Relaxed structures: CdSe0.0625Te0.9375/CdS0.125Te0.875 on CdTe(001)

Each layer is strained to the substrate's lattice, and an alloy is one quasirandom cell.

A superlattice of the two layers (Cd48S4Se2Te42), relaxed in r2SCAN:
96
Lattice="9.232 0 0 0 9.232 0 0 0 38.3431" pbc="T T T"
Cd 4.56 4.442 0.631
Cd 4.517 0.151 0.789
Cd 0.046 4.591 0.758
Cd 0.106 0.021 0.935
Te 6.885 4.582 2.284
Se 2.351 0.03 2.401
Te 6.888 0.03 2.364
Te 2.343 4.582 2.386
Cd 6.885 6.901 3.922
Cd 2.342 7.012 3.882
Cd 2.311 2.215 3.956
Cd 6.92 2.329 3.998
Te 0.007 6.931 5.518
Te 0.01 2.299 5.601
Te 4.605 2.299 5.616
Te 4.604 6.929 5.589
Cd 0.006 4.64 7.201
Cd 4.61 4.621 7.232
Cd 4.62 9.222 7.244
Cd 9.227 9.205 7.214
Te 2.3 4.621 8.862
Te 6.931 4.62 8.868
Te 2.3 9.225 8.866
Te 6.931 9.226 8.87
Cd 2.307 2.312 10.496
Cd 6.924 2.299 10.514
Cd 2.308 6.918 10.507
Cd 6.923 6.931 10.521
Te 0.008 2.298 12.149
Te 4.607 2.298 12.154
Te 0.008 6.935 12.151
Te 4.608 6.934 12.154
Cd 0.09 0 13.807
Cd 4.638 4.619 13.778
Cd 9.21 4.617 13.765
Cd 4.528 9.229 13.819
Se 2.302 9.222 15.332
Te 2.302 4.626 15.37
Te 6.932 9.224 15.35
Te 6.931 4.626 15.45
Cd 2.303 2.205 16.852
Cd 2.282 7.027 16.893
Cd 6.931 2.26 17.026
Cd 6.956 6.977 17.06
Te 0.062 2.246 18.583
Te 4.558 2.248 18.558
Te 4.562 6.99 18.574
Te 0.063 6.984 18.664
Cd 4.577 4.616 20.09
Cd 0.045 4.577 20.174
Cd 4.448 0.007 20.298
Cd 0.183 0.044 20.371
Te 6.893 4.572 21.722
S 2.348 0.046 21.819
Te 6.899 0.04 21.752
Te 2.348 4.587 21.809
Cd 2.335 7.084 23.199
Cd 2.463 2.171 23.338
Cd 6.911 6.917 23.289
Cd 6.752 2.306 23.432
Te 0.016 2.29 24.826
Te 0.029 6.944 24.845
S 4.587 2.285 24.863
Te 4.596 6.939 24.887
Cd 4.603 4.449 26.319
Cd 4.619 0.158 26.351
Cd 0.01 4.605 26.443
Cd 9.226 0.012 26.48
Te 2.34 0.022 28.041
Te 6.889 0.023 28.047
Te 2.341 4.598 28.029
Te 6.892 4.597 28.038
Cd 2.319 6.919 29.65
Cd 2.305 2.318 29.682
Cd 6.927 2.299 29.713
Cd 6.913 6.937 29.68
Te 0.019 2.286 31.328
Te 4.598 2.286 31.322
Te 0.019 6.954 31.329
Te 4.598 6.953 31.316
Cd 4.624 4.623 32.895
Cd 9.227 4.608 32.932
Cd 0.164 0.023 33.033
Cd 4.46 0.001 32.995
S 2.335 0.038 34.477
Te 6.903 0.033 34.465
Te 2.33 4.592 34.524
Te 6.902 4.578 34.562
Cd 2.323 7.098 35.886
Cd 2.461 2.152 36.017
Cd 6.916 6.964 36.076
Cd 6.738 2.253 36.204
Te 0.043 2.243 37.542
S 4.543 2.244 37.581
Te 0.063 6.98 37.592
Te 4.555 6.968 37.613
